Relaxed surfaces of VCrMn4Co6B6 (Amm2)

Miller indices refer to the conventional cell with roughly a = 5.9 Å, b = 10.0 Å, c = 5.8 Å. A slab's termination, or an adsorbate's site, needn't be the most stable one. Unless it was free, the lattice is the bulk crystal's, which may come from another functional.

A (101) slab (36 B, 36 Co, 6 Cr, 24 Mn and 6 V atoms, net moment 119.8 μB), relaxed in r2SCAN with the first 36 atoms held:
108
Lattice="8.2101 0 0 0 9.9579 0 0 0 25.8888" pbc="T T F"
Co 4.099 0 11.41
B 6.195 0 11.385
Co 0.012 4.979 11.428
B 2.063 4.979 11.412
V 1.7 0 11.776
Cr 5.8 4.979 11.781
Co 7.717 1.245 11.922
Co 3.606 3.734 11.916
Co 3.606 6.224 11.916
Co 7.717 8.713 11.922
Mn 5.334 2.024 12.247
Mn 1.238 2.939 12.238
Mn 1.238 7.019 12.238
Mn 5.334 7.934 12.247
B 7.183 3.31 12.425
B 7.183 6.648 12.425
B 3.104 1.669 12.451
B 3.104 8.288 12.451
B 4.147 4.979 13.438
B 0.015 0 13.465
Co 6.174 0 13.48
Co 2.052 4.979 13.463
Cr 3.752 0 13.833
V 7.862 4.979 13.828
Co 1.559 1.245 13.968
Co 5.67 3.734 13.974
Co 5.67 6.224 13.974
Co 1.559 8.713 13.968
Mn 7.401 2.04 14.291
Mn 3.287 2.955 14.3
Mn 3.287 7.003 14.3
Mn 7.401 7.918 14.291
B 5.136 1.669 14.478
B 1.057 3.31 14.504
B 1.057 6.648 14.504
B 5.136 8.288 14.478
B 6.194 4.979 7.341
B 1.999 0 7.375
Co 8.122 0 7.386
Co 4.192 4.979 7.352
V 5.724 0 7.714
Cr 1.684 4.979 7.684
Co 7.641 3.712 7.843
Co 7.641 6.246 7.843
Co 3.533 1.244 7.855
Co 3.533 8.714 7.855
Mn 1.167 1.935 8.204
Mn 5.289 2.984 8.189
Mn 5.289 6.974 8.189
Mn 1.167 8.023 8.204
B 7.164 1.694 8.282
B 3.039 3.281 8.25
B 3.039 6.677 8.25
B 7.164 8.264 8.282
B 0.021 4.979 9.293
Co 2.085 0 9.444
B 4.095 0 9.372
Co 6.153 4.979 9.404
Cr 7.845 0 9.706
V 3.728 4.979 9.692
Co 5.657 1.241 9.841
Co 5.657 8.717 9.841
Co 1.548 3.726 9.851
Co 1.548 6.232 9.851
Mn 3.294 2.057 10.171
Mn 7.381 2.954 10.186
Mn 7.381 7.004 10.186
Mn 3.294 7.901 10.171
B 1.015 1.669 10.391
B 5.14 3.316 10.413
B 5.14 6.642 10.413
B 1.015 8.289 10.391
Co 0 0 15.54
B 2.098 0 15.531
Co 4.118 4.979 15.567
B 6.176 4.979 15.556
V 5.797 0 15.911
Cr 1.688 4.979 15.88
Co 3.629 1.233 16.053
Co 7.72 3.742 16.061
Co 7.72 6.216 16.061
Co 3.629 8.724 16.053
Mn 1.284 2.059 16.277
Mn 5.409 2.899 16.258
Mn 5.409 7.059 16.258
Mn 1.284 7.899 16.277
B 3.089 3.333 16.524
B 3.089 6.625 16.524
B 7.258 1.64 16.577
B 7.258 8.318 16.577
Co 2.018 0 17.62
Co 6.111 4.979 17.64
B 4.044 0 17.817
B 8.174 4.979 17.754
Cr 7.816 0 18.03
Co 5.613 1.236 17.969
Co 1.519 3.725 17.975
V 3.699 4.979 18.01
Co 1.519 6.233 17.975
Co 5.613 8.722 17.969
B 1.086 1.673 18.371
Mn 3.331 2.116 18.365
Mn 7.431 2.857 18.387
B 5.215 3.269 18.359
B 5.215 6.689 18.359
Mn 7.431 7.101 18.387
Mn 3.331 7.842 18.365
B 1.086 8.285 18.371

A (231) slab (36 B, 36 Co, 6 Cr, 24 Mn and 6 V atoms, net moment 121.4 μB), relaxed in r2SCAN with the first 36 atoms held:
108
Lattice="8.1841 0 0 0.0521 10.0218 0 0 0 25.8315" pbc="T T F"
B 1.139 1.59 11.372
B 5.254 3.27 11.41
B 5.283 6.601 11.398
B 1.162 8.281 11.384
Cr 7.104 1.979 11.575
Mn 3.023 2.899 11.568
V 3.041 6.996 11.572
Mn 7.127 7.907 11.583
Co 4.729 1.182 11.896
Co 0.655 3.671 11.914
Co 0.669 6.193 11.902
Co 4.756 8.682 11.897
Mn 6.666 4.93 12.032
Mn 2.595 9.961 12.037
B 2.196 4.93 12.414
Co 4.242 4.938 12.408
Co 0.182 9.948 12.414
B 6.327 9.974 12.4
B 3.229 1.579 13.444
B 7.292 3.259 13.43
B 7.321 6.59 13.418
B 3.252 8.27 13.456
V 0.987 1.974 13.618
Mn 5.073 2.885 13.629
Cr 5.102 6.979 13.62
Mn 1.021 7.899 13.614
Co 6.799 1.171 13.948
Co 2.702 3.661 13.943
Co 2.727 6.182 13.942
Co 6.838 8.671 13.96
Mn 0.541 4.939 14.083
Mn 4.664 9.931 14.078
B 4.273 4.952 14.446
Co 6.312 4.927 14.46
B 0.194 9.93 14.46
Co 2.24 9.938 14.454
B 5.164 1.622 7.442
Cr 2.977 2.072 7.548
Mn 7.064 2.777 7.523
B 1.125 3.255 7.538
B 1.147 6.603 7.534
Mn 2.988 7.831 7.528
B 5.175 8.283 7.473
V 7.082 7.139 7.591
Mn 2.595 4.925 7.803
Mn 6.664 9.975 7.829
Co 0.676 1.182 7.925
Co 4.813 3.668 7.92
Co 4.833 6.237 7.892
Co 0.7 8.675 7.898
B 6.353 4.926 8.078
B 2.295 9.978 8.081
Co 0.186 4.951 8.25
Co 4.283 9.949 8.273
B 3.125 3.318 9.305
B 3.198 6.571 9.315
B 7.294 1.558 9.371
B 7.317 8.343 9.392
V 5.019 2.041 9.571
Mn 0.89 2.864 9.618
Cr 0.95 7.037 9.598
Mn 5.05 7.895 9.594
Co 2.674 1.189 9.829
Co 6.766 3.699 9.833
Co 6.791 6.199 9.811
Co 2.725 8.697 9.853
Mn 4.606 4.962 9.982
Mn 0.558 9.945 9.987
Co 2.183 4.941 10.344
B 0.152 4.974 10.32
B 4.263 9.958 10.321
Co 6.303 9.955 10.346
B 5.264 1.563 15.442
B 5.291 8.259 15.444
B 1.209 3.255 15.48
B 1.233 6.575 15.471
Cr 3.028 1.969 15.681
Mn 7.155 2.87 15.657
V 7.157 6.979 15.68
Mn 3.063 7.869 15.701
Co 0.676 1.16 16.007
Co 4.776 3.642 15.997
Co 4.792 6.177 16.023
Co 0.693 8.659 15.991
Mn 6.734 9.937 16.137
Mn 2.622 4.908 16.155
Co 0.175 4.906 16.449
B 6.321 4.906 16.526
B 2.275 9.93 16.524
Co 4.306 9.927 16.456
B 7.407 1.579 17.618
B 3.239 3.21 17.603
B 3.283 6.595 17.618
Cr 1.044 6.887 17.642
Mn 5.182 7.965 17.644
B 7.393 8.23 17.609
V 5.152 1.907 17.655
Mn 1.03 2.931 17.668
Co 2.788 1.183 17.977
Co 6.841 3.604 17.975
Co 6.884 6.151 17.985
Co 2.826 8.648 18.024
Mn 4.67 4.859 18.172
Mn 0.608 9.89 18.167
B 0.168 4.905 18.489
Co 2.176 4.901 18.537
B 4.283 9.932 18.523
Co 6.289 9.972 18.491

A (111) slab (18 B, 18 Co, 3 Cr, 12 Mn and 3 V atoms, net moment 59.8 μB), relaxed in r2SCAN with the first 20 atoms held:
54
Lattice="5.7615 0 0 2.8438 7.6741 0 0 0 25.3476" pbc="T T F"
Co 7.238 4.437 10.477
B 2.937 0.057 11.128
Mn 1.766 1.997 11.075
Co 3.656 3.614 11.444
B 2.921 5.529 11.429
Mn 5.271 5.541 11.416
Co 3.628 7.449 11.421
B 5.823 3.327 11.73
Cr 4.642 1.398 11.77
Co 7.238 6.631 12.369
B 2.937 2.23 13.002
Mn 1.746 4.2 12.97
B 0.058 0.078 13.302
Mn 2.42 0.055 13.328
Co 0.784 1.983 13.324
Co 3.656 5.797 13.325
V 4.639 3.603 13.663
B 5.823 5.556 13.651
Co 4.394 1.165 14.272
Mn 7.528 6.399 14.87
Mn 4.736 5.241 7.286
B 5.756 3.255 7.507
B 2.938 1.1 7.661
Mn 5.331 1.052 7.664
Co 3.717 2.968 7.671
Co 6.53 6.931 7.806
Cr 7.383 4.627 7.998
B 2.819 6.487 7.975
Co 1.499 2.239 8.543
Mn 4.515 7.487 9.032
B 5.763 5.497 9.229
B 2.912 3.357 9.471
Co 3.637 5.243 9.509
Co 3.652 1.383 9.561
Mn 5.253 3.277 9.618
B 5.847 1.15 9.882
V 7.463 6.869 9.875
B 2.951 4.467 14.901
Mn 2.425 2.32 15.129
Co 6.525 4.183 15.198
Co 0.817 0.346 15.288
B 5.836 2.249 15.26
B 2.999 0.03 15.484
Cr 4.614 5.772 15.595
Co 4.417 3.344 16.262
Mn 4.6 0.953 16.82
B 2.886 6.665 16.846
Mn 2.394 4.518 17.01
Co 6.551 6.351 17.025
Co 6.664 2.558 17.079
B 5.894 4.467 17.15
B 2.931 2.38 17.258
V 1.955 0.331 17.417
Co 4.397 5.613 17.955

A (120) slab (18 B, 18 Co, 3 Cr, 12 Mn and 3 V atoms, net moment 62.7 μB), relaxed in r2SCAN with the first 18 atoms held:
54
Lattice="5.7984 0 0 -2.8992 7.6534 0 0 0 25.3203" pbc="T T F"
Co 1.466 5.508 11.061
B 0.007 1.144 11.68
Mn 1.174 3.087 11.673
Co 2.172 0.885 12.018
Co -0.727 4.705 12.012
Cr -2.371 6.621 12.015
B -0.031 6.621 12.015
B 2.906 4.446 12.349
Mn 4.073 2.502 12.356
Co 4.366 0.081 12.968
B 0.007 3.379 13.595
Mn 1.187 5.305 13.552
V 0.521 1.175 13.905
B 2.906 1.175 13.905
Co 2.172 3.085 13.903
Co -0.727 6.919 13.908
B 2.906 6.625 14.216
Mn -1.712 4.699 14.259
Co 1.425 1.199 7.37
Mn -1.873 6.305 7.918
B 2.961 4.266 8.044
Co 5.034 0.303 8.235
B -0.084 2.184 8.23
Co -0.805 4.072 8.247
Cr 3.427 2.155 8.405
B 0.005 7.638 8.465
Mn 1.282 5.703 8.579
Co 1.442 3.31 9.091
Mn 1.187 0.881 9.742
B 2.897 6.626 9.856
B 0.009 4.418 10.084
Co -0.719 6.313 10.078
Co -0.708 2.512 10.159
V 3.42 4.4 10.185
Mn 4.087 0.271 10.466
B 2.88 2.202 10.471
Co 4.356 2.265 14.841
B -0.012 5.563 15.428
Mn 1.192 7.513 15.401
Cr 0.541 3.408 15.719
Co 2.174 1.464 15.838
B 2.863 3.374 15.833
Co 2.176 5.31 15.775
B 0.007 1.177 16.106
Mn -1.65 6.894 16.311
Co -1.441 4.484 16.82
B 3.003 0.222 17.323
Mn 4.191 2.103 17.333
V 0.501 5.654 17.547
Co 2.1 7.432 17.558
Co 2.086 3.756 17.656
B 2.89 5.62 17.678
B 0.064 3.443 17.826
Mn 1.041 1.447 18.064
